V2Rh2In (I4/mmm)

V2Rh2In was derived from Ta2Rh2In (I4/mmm; itself a constructed crystal) by replacing Ta by V.

The geometry is from r2SCAN (our DFT code, 500 eV cutoff) under symmetry constraints. Values from the hybrid HSE06 (our DFT code), PBEsol (VASP) and the machine-learned potential MACE-MPA-0 follow a separate relaxation.

Computing times, on virtual CPUs of a shared AMD EPYC server
Method | k-points | One run
r2SCAN (our DFT code) | 12×12×12 | 51 s on 1 CPU
r2SCAN (VASP) | 12×12×12 | not given
PBEsol (VASP) | 12×12×12 | not given
r2SCAN+D3(BJ)-ATM (our DFT code) | 12×12×12 | 32 s on 1 CPU
mBEEF (VASP) | 12×12×12 | not given
HSE06 (our DFT code) | 10×10×10 | 34 s on 8 CPUs
HSE12s (our DFT code) | 10×10×10 | 36 s on 8 CPUs
MACE-MPA-0 | n/a | under 1 s on 1 CPU
One run is the wall time to compute the 5-atom cell from scratch, at fixed geometry with those k-points, plus any analysis of its bands, orbitals and charges, which differs between methods.

HSE06 tends to make a metal's bands too wide and its moments too large, so a GGA is often nearer to measurement. The density of states is a broadened average over interpolated bands, and can be 20% or more from the value at the Fermi level itself.

Formation energy (eV/atom): r2SCAN gives −0.432, HSE06 gives −0.543, PBEsol gives −0.372, MACE-MPA-0 gives −0.376
Volume per atom (Å³): r2SCAN gives 14.76, HSE06 gives 14.60, PBEsol gives 14.52, MACE-MPA-0 gives 15.12
Bulk modulus (GPa): MACE-MPA-0 gives 153
Density of states at E_F (states/eV per atom): r2SCAN gives 0.70, HSE06 gives 0.43, PBEsol gives 0.74

It has no band gap in r2SCAN, and the states at the Fermi level are mainly V d and Rh d. It has none in HSE06 or HSE12s either.

At 0 K, MACE-MPA-0 finds no imaginary vibration in a supercell of 80 atoms.

The crystal is tetragonal (I4/mmm). Its primitive cell in JSON:
{"lattice_angstrom": [[0.0, -2.9605, 0.0], [-2.9605, 0.0, 0.0], [1.4803, -1.4803, -8.4209]], "species": ["Rh", "Rh", "In", "V", "V"], "fractional": [[0.3809, 0.6191, 0.2382], [0.6191, 0.3809, 0.7618], [0.0, 0.0, 0.0], [0.2044, 0.7956, 0.5912], [0.7956, 0.2044, 0.4088]]}